Relaxed structures: Fm-3m Li2S(111) on I-42d AgInS2(101)

8 cells of Li2S(111) on 3 of AgInS2(101), with [1-21] along [11-1]; the film is strained by +1.8% and −1.1% in the plane and +0.0% along its normal. The learned potential PET-MAD placed the film on the substrate, for up to three pairs of terminations. DFT then relaxed up to 6 Å on each side of the interface, with the rest of the substrate held and the rest of the film rigid, and the same atoms of each slab alone.

The interface (30 Ag, 30 In, 96 Li and 108 S atoms), relaxed in r2SCAN+rVV10:
264
Lattice="-2.9384 6.3365 0 -14.6922 -6.3365 0 0 0 57.6" pbc="T T F"
S -12.835 -5.317 6.6
S -9.897 1.02 6.6
S -4.02 1.02 6.6
Ag -11.648 -0.435 7.215
Ag -5.771 -0.435 7.215
Ag -2.833 5.902 7.215
Ag -14.401 -3.975 7.953
Ag -11.463 2.361 7.953
Ag -5.586 2.361 7.953
S -13.365 -1.616 8.332
S -7.488 -1.616 8.332
S -4.55 4.72 8.332
In -14.777 0.431 8.739
In -8.9 0.431 8.739
In -3.024 0.431 8.739
S -10.401 -4.023 9.542
S -7.462 2.314 9.542
S -1.586 2.314 9.542
In -11.753 -2.047 10.188
In -5.876 -2.047 10.188
In -2.938 4.29 10.188
S -16.141 -0.168 10.752
S -10.264 -0.168 10.752
S -4.387 -0.168 10.752
Ag -14.692 -4.565 11.469
Ag -11.754 1.772 11.469
Ag -5.877 1.772 11.469
S -13.163 -2.64 12.119
S -7.286 -2.64 12.119
S -4.348 3.696 12.119
Ag -14.692 -0.715 12.77
Ag -8.815 -0.715 12.77
Ag -2.938 -0.715 12.77
S -13.223 1.237 13.474
S -7.346 1.237 13.474
S -1.469 1.237 13.474
In -11.754 -3.202 14.072
In -8.815 3.134 14.072
In -2.938 3.134 14.072
S -16.221 -1.277 14.723
S -10.345 -1.277 14.723
S -4.468 -1.277 14.723
In -14.692 -5.689 15.374
In -11.754 0.648 15.374
In -5.877 0.647 15.374
S -13.223 -3.792 15.971
S -10.284 2.544 15.971
S -4.408 2.544 15.971
Ag -14.692 -1.839 16.675
Ag -8.815 -1.839 16.675
Ag -5.877 4.497 16.675
S -13.163 0.085 17.326
S -7.286 0.085 17.326
S -1.409 0.085 17.326
Ag -11.754 -4.326 17.977
Ag -8.815 2.01 17.977
Ag -2.938 2.01 17.977
S -16.161 -2.374 18.681
S -10.284 -2.374 18.681
S -7.346 3.963 18.681
In -11.754 -0.477 19.279
In -5.877 -0.477 19.279
In -2.938 5.86 19.279
S -13.283 -4.889 19.93
S -10.345 1.448 19.93
S -4.468 1.448 19.93
In -14.692 -2.964 20.58
In -8.815 -2.964 20.58
In -5.877 3.373 20.58
S -13.223 -1.067 21.178
S -7.346 -1.067 21.178
S -4.408 5.27 21.178
Ag -14.692 0.886 21.882
Ag -8.815 0.886 21.882
Ag -2.938 0.886 21.882
S -10.224 -3.526 22.533
S -7.286 2.811 22.533
S -1.409 2.811 22.533
Ag -11.754 -1.601 23.184
Ag -5.877 -1.601 23.184
Ag -2.938 4.735 23.184
S -16.161 0.352 23.888
S -10.284 0.352 23.888
S -4.408 0.352 23.888
In -14.692 -4.088 24.485
In -11.754 2.248 24.485
In -5.877 2.248 24.485
S -13.283 -2.163 25.136
S -7.406 -2.163 25.136
S -4.468 4.173 25.136
In -14.692 -0.238 25.787
In -8.815 -0.238 25.787
In -2.938 -0.238 25.787
S -7.42 1.706 26.379
S -1.53 1.706 26.353
S -13.185 1.61 26.459
Ag -11.778 -2.78 27.153
Ag -2.999 3.681 27.16
Ag -9.162 3.493 27.351
S -4.324 -1.023 27.617
S -10.185 -0.845 27.696
S -16.247 -0.663 27.655
Ag -6.148 0.584 28.261
Ag -14.805 -5.057 28.417
Ag -11.924 0.843 28.656
S -4.578 2.625 28.863
S -13.487 -3.028 29.078
S -10.451 2.829 29.458
In -5.74 4.726 29.491
In -8.826 -1.408 29.723
In -14.921 -1.064 29.701
In -2.432 2.322 29.951
S -1.352 0.192 30.381
S -7.307 0.389 30.505
S -13.705 0.853 30.628
S -10.892 -1.204 30.982
In -12.015 -3.367 31.055
S -4.597 -1.702 31.084
In -8.534 2.44 31.082
S -16.454 -2.151 31.296
Li -7.273 -0.052 33.009
Li -3.414 5.662 33.008
Li -15.051 -2.976 33.139
Li -14.251 0.665 33.094
Li -10.996 -1.323 33.285
Li -10.937 2.494 33.311
Li -6.95 4.263 33.294
Li -3.76 1.708 33.423
S -12.514 -3.358 33.557
S -8.529 2.227 33.675
S -8.756 -1.736 34.085
S -1.457 1.461 34.073
S -4.728 3.833 34.065
S -15.73 -0.871 34.166
S -5.114 -0.101 34.173
S -12.08 0.642 34.161
Li -13.862 -5.182 34.777
Li -10.152 -3.606 34.844
Li -9.736 0.374 34.837
Li -6.074 1.973 34.832
Li -6.477 -1.937 34.858
Li -13.474 -1.179 34.868
Li -2.732 -0.388 34.914
Li -2.431 3.617 34.9
Li -8.771 -1.718 36.495
Li -15.761 -0.898 36.535
Li -5.096 -0.111 36.536
Li -12.076 0.665 36.527
Li -1.442 1.483 36.495
Li -4.737 3.843 36.501
Li -8.422 2.261 36.607
Li -12.463 -3.302 36.659
S -13.796 -5.119 37.316
S -10.161 -3.554 37.312
S -6.459 -1.997 37.326
S -13.415 -1.206 37.329
S -9.749 0.41 37.317
S -6.13 1.997 37.315
S -2.781 -0.386 37.363
S -2.421 3.579 37.36
Li -14.791 -3.033 38.157
Li -11.118 -1.449 38.157
Li -7.445 0.135 38.157
Li -14.424 0.927 38.157
Li -3.772 1.72 38.157
Li -10.751 2.512 38.157
Li -7.078 4.096 38.157
Li -3.405 5.68 38.157
Li -13.806 -5.141 39.791
Li -10.133 -3.557 39.791
Li -6.46 -1.973 39.791
Li -13.439 -1.181 39.791
Li -2.787 -0.389 39.791
Li -9.766 0.403 39.791
Li -6.093 1.987 39.791
Li -2.42 3.571 39.791
S -14.788 -3.031 40.608
S -11.115 -1.447 40.608
S -7.442 0.137 40.608
S -14.421 0.929 40.608
S -3.769 1.721 40.608
S -10.748 2.513 40.608
S -7.075 4.097 40.608
S -3.402 5.681 40.608
Li -12.465 -3.297 41.424
Li -8.792 -1.713 41.424
Li -15.771 -0.921 41.424
Li -5.119 -0.129 41.424
Li -12.097 0.664 41.424
Li -1.446 1.456 41.424
Li -8.425 2.248 41.424
Li -4.751 3.832 41.424
Li -14.786 -3.029 43.058
Li -11.113 -1.445 43.058
Li -7.44 0.139 43.058
Li -14.419 0.931 43.058
Li -3.767 1.723 43.058
Li -10.746 2.515 43.058
Li -7.073 4.099 43.058
Li -3.4 5.684 43.058
S -12.462 -3.295 43.875
S -8.789 -1.711 43.875
S -15.768 -0.919 43.875
S -5.116 -0.127 43.875
S -12.095 0.665 43.875
S -1.443 1.457 43.875
S -8.421 2.249 43.875
S -4.748 3.833 43.875
Li -13.812 -5.145 44.691
Li -10.139 -3.561 44.691
Li -6.465 -1.977 44.691
Li -13.444 -1.185 44.691
Li -2.793 -0.393 44.691
Li -9.771 0.399 44.691
Li -6.098 1.984 44.691
Li -2.425 3.568 44.691
Li -12.46 -3.293 46.325
Li -8.787 -1.709 46.325
Li -15.765 -0.917 46.325
Li -5.114 -0.125 46.325
Li -12.092 0.667 46.325
Li -1.441 1.459 46.325
Li -8.419 2.251 46.325
Li -4.746 3.835 46.325
S -13.812 -5.146 47.124
S -10.139 -3.562 47.124
S -6.466 -1.978 47.124
S -13.444 -1.186 47.124
S -2.793 -0.394 47.124
S -9.771 0.398 47.124
S -6.098 1.982 47.124
S -2.425 3.566 47.124
Li -14.799 -3.038 47.951
Li -11.126 -1.454 47.951
Li -7.453 0.13 47.951
Li -14.431 0.922 47.951
Li -3.78 1.714 47.951
Li -10.758 2.506 47.951
Li -7.085 4.09 47.951
Li -3.412 5.674 47.951
Li -13.808 -5.14 49.562
Li -10.135 -3.556 49.562
Li -6.462 -1.972 49.562
Li -13.441 -1.18 49.562
Li -2.789 -0.388 49.562
Li -9.768 0.404 49.562
Li -6.095 1.988 49.562
Li -2.422 3.572 49.562
S -14.787 -3.028 50.405
S -11.114 -1.444 50.405
S -7.441 0.14 50.405
S -14.42 0.933 50.405
S -3.768 1.725 50.405
S -10.747 2.517 50.405
S -7.074 4.101 50.405
S -3.401 5.685 50.405
Li -12.467 -3.295 51.059
Li -8.794 -1.711 51.059
Li -15.773 -0.919 51.059
Li -5.121 -0.127 51.059
Li -12.1 0.665 51.059
Li -1.448 1.457 51.059
Li -8.427 2.25 51.059
Li -4.754 3.834 51.059

The strained slab of Fm-3m Li2S(111) alone (96 Li and 48 S atoms), relaxed in r2SCAN+rVV10:
144
Lattice="-2.9384 6.3365 0 -14.6922 -6.3365 0 0 0 30.72" pbc="T T F"
Li -14.781 -3.031 6.542
Li -11.108 -1.447 6.544
Li -7.434 0.138 6.544
Li -14.414 0.929 6.542
Li -3.761 1.724 6.543
Li -10.739 2.513 6.544
Li -7.068 4.098 6.543
Li -3.394 5.685 6.545
S -12.457 -3.299 7.196
S -8.784 -1.715 7.195
S -15.764 -0.921 7.197
S -5.112 -0.13 7.195
S -12.091 0.66 7.195
S -1.439 1.454 7.196
S -8.417 2.246 7.196
S -4.744 3.831 7.195
Li -13.803 -5.144 8.046
Li -10.132 -3.561 8.04
Li -6.459 -1.976 8.04
Li -13.438 -1.182 8.042
Li -2.785 -0.392 8.039
Li -9.764 0.399 8.04
Li -6.09 1.984 8.039
Li -2.417 3.569 8.039
Li -12.45 -3.289 9.65
Li -8.778 -1.704 9.651
Li -15.756 -0.913 9.65
Li -5.104 -0.12 9.651
Li -12.081 0.67 9.651
Li -1.432 1.465 9.651
Li -8.409 2.256 9.651
Li -4.737 3.841 9.651
S -13.803 -5.141 10.476
S -10.13 -3.556 10.477
S -6.457 -1.973 10.477
S -13.435 -1.181 10.477
S -2.783 -0.389 10.477
S -9.762 0.403 10.476
S -6.089 1.988 10.477
S -2.415 3.571 10.477
Li -14.789 -3.034 11.276
Li -11.116 -1.45 11.276
Li -7.443 0.135 11.276
Li -14.422 0.927 11.276
Li -3.77 1.719 11.276
Li -10.749 2.511 11.276
Li -7.076 4.095 11.276
Li -3.403 5.679 11.276
Li -13.805 -5.142 12.91
Li -10.132 -3.558 12.91
Li -6.459 -1.974 12.91
Li -13.438 -1.182 12.91
Li -2.786 -0.39 12.91
Li -9.764 0.402 12.91
Li -6.091 1.986 12.91
Li -2.418 3.571 12.91
S -14.786 -3.032 13.726
S -11.113 -1.448 13.726
S -7.44 0.136 13.726
S -14.419 0.928 13.726
S -3.767 1.72 13.726
S -10.746 2.512 13.726
S -7.073 4.096 13.726
S -3.4 5.681 13.726
Li -12.463 -3.298 14.543
Li -8.79 -1.714 14.543
Li -15.769 -0.921 14.543
Li -5.117 -0.129 14.543
Li -12.096 0.663 14.543
Li -1.444 1.455 14.543
Li -8.423 2.247 14.543
Li -4.75 3.831 14.543
Li -14.784 -3.03 16.177
Li -11.111 -1.446 16.177
Li -7.438 0.138 16.177
Li -14.417 0.93 16.177
Li -3.765 1.722 16.177
Li -10.744 2.514 16.177
Li -7.071 4.099 16.177
Li -3.398 5.683 16.177
S -12.46 -3.296 16.993
S -8.787 -1.712 16.993
S -15.766 -0.92 16.993
S -5.114 -0.128 16.993
S -12.093 0.664 16.993
S -1.441 1.456 16.993
S -8.42 2.248 16.993
S -4.747 3.832 16.993
Li -13.81 -5.146 17.81
Li -10.137 -3.562 17.81
Li -6.464 -1.978 17.81
Li -13.443 -1.185 17.81
Li -2.791 -0.393 17.81
Li -9.77 0.399 17.81
Li -6.097 1.983 17.81
Li -2.423 3.567 17.81
Li -12.458 -3.294 19.444
Li -8.785 -1.71 19.444
Li -15.764 -0.918 19.444
Li -5.112 -0.126 19.444
Li -12.091 0.666 19.444
Li -1.439 1.458 19.444
Li -8.418 2.25 19.444
Li -4.745 3.835 19.444
S -13.81 -5.147 20.242
S -10.137 -3.563 20.242
S -6.464 -1.979 20.242
S -13.443 -1.187 20.242
S -2.791 -0.395 20.242
S -9.77 0.397 20.242
S -6.097 1.981 20.242
S -2.424 3.565 20.242
Li -14.797 -3.039 21.069
Li -11.124 -1.455 21.069
Li -7.451 0.129 21.069
Li -14.43 0.921 21.069
Li -3.778 1.713 21.069
Li -10.757 2.505 21.069
Li -7.084 4.089 21.069
Li -3.411 5.673 21.069
Li -13.806 -5.141 22.681
Li -10.133 -3.557 22.681
Li -6.46 -1.973 22.681
Li -13.439 -1.181 22.681
Li -2.787 -0.389 22.681
Li -9.766 0.403 22.681
Li -6.093 1.987 22.681
Li -2.42 3.571 22.681
S -14.786 -3.029 23.523
S -11.113 -1.444 23.523
S -7.44 0.14 23.523
S -14.418 0.932 23.523
S -3.767 1.724 23.523
S -10.745 2.516 23.523
S -7.072 4.1 23.523
S -3.399 5.684 23.523
Li -12.465 -3.296 24.178
Li -8.792 -1.712 24.178
Li -15.771 -0.92 24.178
Li -5.119 -0.127 24.178
Li -12.098 0.665 24.178
Li -1.446 1.457 24.178
Li -8.425 2.249 24.178
Li -4.752 3.833 24.178

The interface (30 Ag, 30 In, 96 Li and 108 S atoms), relaxed in r2SCAN+rVV10:
264
Lattice="-2.9384 6.3365 0 -14.6922 -6.3365 0 0 0 57.6" pbc="T T F"
S -13.349 -1.497 6.562
S -7.472 -1.497 6.562
S -4.534 4.84 6.562
S -10.28 -3.894 7.467
S -7.342 2.443 7.467
S -1.465 2.443 7.467
In -14.315 0.31 7.764
In -8.438 0.31 7.764
In -2.561 0.31 7.764
In -11.744 -2.103 8.28
In -5.867 -2.103 8.28
In -2.928 4.234 8.28
S -16.319 -0.097 9.074
S -10.443 -0.097 9.074
S -4.566 -0.097 9.074
Ag -14.894 -4.383 9.584
Ag -11.955 1.953 9.584
Ag -6.078 1.953 9.584
S -13.129 -2.657 10.295
S -7.253 -2.657 10.295
S -4.314 3.679 10.295
Ag -14.672 -0.746 10.914
Ag -8.795 -0.746 10.914
Ag -2.918 -0.746 10.914
S -13.223 1.237 11.666
S -7.346 1.237 11.666
S -1.469 1.237 11.666
In -11.754 -3.202 12.264
In -8.815 3.134 12.264
In -2.938 3.134 12.264
S -16.221 -1.277 12.915
S -10.345 -1.277 12.915
S -4.468 -1.277 12.915
In -14.692 -5.689 13.566
In -11.754 0.648 13.566
In -5.877 0.647 13.566
S -13.223 -3.792 14.163
S -10.284 2.544 14.163
S -4.408 2.544 14.163
Ag -14.692 -1.839 14.867
Ag -8.815 -1.839 14.867
Ag -5.877 4.497 14.867
S -13.163 0.085 15.518
S -7.286 0.085 15.518
S -1.409 0.085 15.518
Ag -11.754 -4.326 16.169
Ag -8.815 2.01 16.169
Ag -2.938 2.01 16.169
S -16.161 -2.374 16.873
S -10.284 -2.374 16.873
S -7.346 3.963 16.873
In -11.754 -0.477 17.471
In -5.877 -0.477 17.471
In -2.938 5.86 17.471
S -13.283 -4.889 18.121
S -10.345 1.448 18.121
S -4.468 1.448 18.121
In -14.692 -2.964 18.772
In -8.815 -2.964 18.772
In -5.877 3.373 18.772
S -13.223 -1.067 19.37
S -7.346 -1.067 19.37
S -4.408 5.27 19.37
Ag -14.692 0.886 20.074
Ag -8.815 0.886 20.074
Ag -2.938 0.886 20.074
S -10.224 -3.526 20.725
S -7.286 2.811 20.725
S -1.409 2.811 20.725
Ag -11.754 -1.601 21.376
Ag -5.877 -1.601 21.376
Ag -2.938 4.735 21.376
S -16.161 0.352 22.08
S -10.284 0.352 22.08
S -4.408 0.352 22.08
In -14.692 -4.088 22.677
In -11.754 2.248 22.677
In -5.877 2.248 22.677
S -13.283 -2.163 23.328
S -7.406 -2.163 23.328
S -4.468 4.173 23.328
In -14.692 -0.238 23.979
In -8.815 -0.238 23.979
In -2.938 -0.238 23.979
S -13.223 1.658 24.577
S -7.346 1.659 24.577
S -1.469 1.658 24.577
Ag -11.754 -2.725 25.281
Ag -8.815 3.611 25.281
Ag -2.938 3.611 25.281
S -16.101 -0.801 25.932
S -10.224 -0.801 25.932
S -4.348 -0.8 25.932
Ag -5.658 1.276 26.451
Ag -14.702 -5.212 26.633
Ag -11.801 1.071 26.597
S -10.324 3.035 27.234
S -13.155 -3.283 27.328
S -4.381 3.238 27.299
In -14.696 -1.434 27.876
In -8.817 -1.415 27.872
In -5.947 5.019 27.932
S -7.468 0.615 28.153
S -1.669 0.675 28.546
S -13.279 0.488 28.579
In -8.83 2.441 29.113
In -11.701 -3.869 29.272
In -3.058 2.599 29.295
S -4.639 -1.819 29.708
S -16.217 -1.821 29.808
S -10.108 -2.033 29.922
Ag -5.745 0.504 29.856
Ag -14.478 -5.84 30.063
Ag -11.401 0.306 30.098
S -4.527 2.141 31.139
S -9.593 1.505 31.215
S -12.947 -4.384 31.266
Ag -8.405 -3.035 31.413
Ag -14.621 -2.489 31.54
Ag -6.131 3.954 31.693
Li -15.389 0.148 33.121
Li -8.259 2.878 33.137
Li -11.991 -2.587 33.21
Li -8.5 -0.673 33.233
Li -4.625 0.83 33.201
Li -11.699 1.426 33.443
Li -4.164 4.601 33.447
Li -1.093 2.22 33.504
S -3.716 -1.429 33.932
S -7.529 -2.882 34.006
S -14.389 -2.17 34.019
S -14.731 -6.154 34.114
S -10.753 -0.631 34.108
S -7.035 1.007 34.086
S -11.01 -4.576 34.198
S -3.295 2.563 34.299
Li -6.081 -1.093 34.808
Li -13.335 -4.322 34.938
Li -9.764 -2.674 34.94
Li -13.041 -0.356 34.921
Li -2.373 0.424 34.946
Li -5.673 2.798 34.915
Li -16.652 -1.873 34.965
Li -9.367 1.222 34.95
Li -7.433 -2.959 36.54
Li -7.034 0.971 36.529
Li -14.749 -6.157 36.565
Li -11.047 -4.578 36.588
Li -14.379 -2.203 36.592
Li -3.735 -1.436 36.551
Li -10.726 -0.618 36.558
Li -3.345 2.558 36.634
S -6.041 -1.14 37.336
S -13.399 -4.298 37.382
S -9.719 -2.711 37.405
S -16.68 -1.918 37.411
S -13.033 -0.361 37.393
S -2.38 0.416 37.394
S -9.368 1.254 37.369
S -5.692 2.825 37.391
Li -15.716 -4.037 38.205
Li -12.043 -2.453 38.205
Li -8.37 -0.869 38.205
Li -15.348 -0.077 38.205
Li -4.697 0.715 38.205
Li -11.675 1.507 38.205
Li -8.002 3.092 38.205
Li -4.329 4.676 38.205
Li -13.395 -4.305 39.839
Li -9.722 -2.721 39.839
Li -16.7 -1.928 39.839
Li -6.048 -1.136 39.839
Li -13.027 -0.344 39.839
Li -2.375 0.448 39.839
Li -9.354 1.24 39.839
Li -5.681 2.824 39.839
S -15.719 -4.038 40.655
S -12.046 -2.454 40.655
S -8.373 -0.87 40.655
S -15.351 -0.078 40.655
S -4.7 0.714 40.655
S -11.678 1.506 40.655
S -8.005 3.09 40.655
S -4.332 4.674 40.655
Li -14.736 -6.149 41.472
Li -11.063 -4.565 41.472
Li -7.39 -2.981 41.472
Li -14.369 -2.189 41.472
Li -3.717 -1.397 41.472
Li -10.696 -0.605 41.472
Li -7.023 0.979 41.472
Li -3.35 2.564 41.472
Li -15.721 -4.041 43.106
Li -12.048 -2.456 43.106
Li -8.375 -0.872 43.106
Li -15.354 -0.08 43.106
Li -4.702 0.712 43.106
Li -11.68 1.504 43.106
Li -8.007 3.088 43.106
Li -4.334 4.672 43.106
S -14.739 -6.151 43.922
S -11.066 -4.567 43.922
S -7.393 -2.982 43.922
S -14.372 -2.19 43.922
S -3.72 -1.398 43.922
S -10.699 -0.606 43.922
S -7.026 0.978 43.922
S -3.353 2.562 43.922
Li -13.389 -4.301 44.739
Li -9.716 -2.717 44.739
Li -16.695 -1.925 44.739
Li -6.043 -1.133 44.739
Li -13.022 -0.341 44.739
Li -2.37 0.451 44.739
Li -9.349 1.244 44.739
Li -5.676 2.828 44.739
Li -14.741 -6.153 46.373
Li -11.068 -4.569 46.373
Li -7.395 -2.985 46.373
Li -14.374 -2.192 46.373
Li -3.722 -1.4 46.373
Li -10.701 -0.608 46.373
Li -7.028 0.976 46.373
Li -3.355 2.56 46.373
S -13.389 -4.299 47.171
S -9.716 -2.715 47.171
S -16.695 -1.923 47.171
S -6.043 -1.131 47.171
S -13.022 -0.339 47.171
S -2.37 0.453 47.171
S -9.349 1.245 47.171
S -5.676 2.829 47.171
Li -15.708 -4.031 47.998
Li -12.035 -2.447 47.998
Li -8.362 -0.863 47.998
Li -15.341 -0.071 47.998
Li -4.689 0.721 47.998
Li -11.668 1.513 47.998
Li -7.995 3.097 47.998
Li -4.322 4.681 47.998
Li -13.393 -4.305 49.609
Li -9.72 -2.721 49.609
Li -16.699 -1.929 49.609
Li -6.047 -1.137 49.609
Li -13.026 -0.345 49.609
Li -2.374 0.447 49.609
Li -9.353 1.239 49.609
Li -5.679 2.823 49.609
S -15.719 -4.042 50.452
S -12.046 -2.458 50.452
S -8.373 -0.874 50.452
S -15.352 -0.082 50.452
S -4.7 0.71 50.452
S -11.679 1.502 50.452
S -8.006 3.087 50.452
S -4.333 4.671 50.452
Li -14.734 -6.151 51.107
Li -11.061 -4.567 51.107
Li -7.388 -2.983 51.107
Li -14.367 -2.191 51.107
Li -3.715 -1.399 51.107
Li -10.694 -0.607 51.107
Li -7.02 0.977 51.107
Li -3.348 2.562 51.107
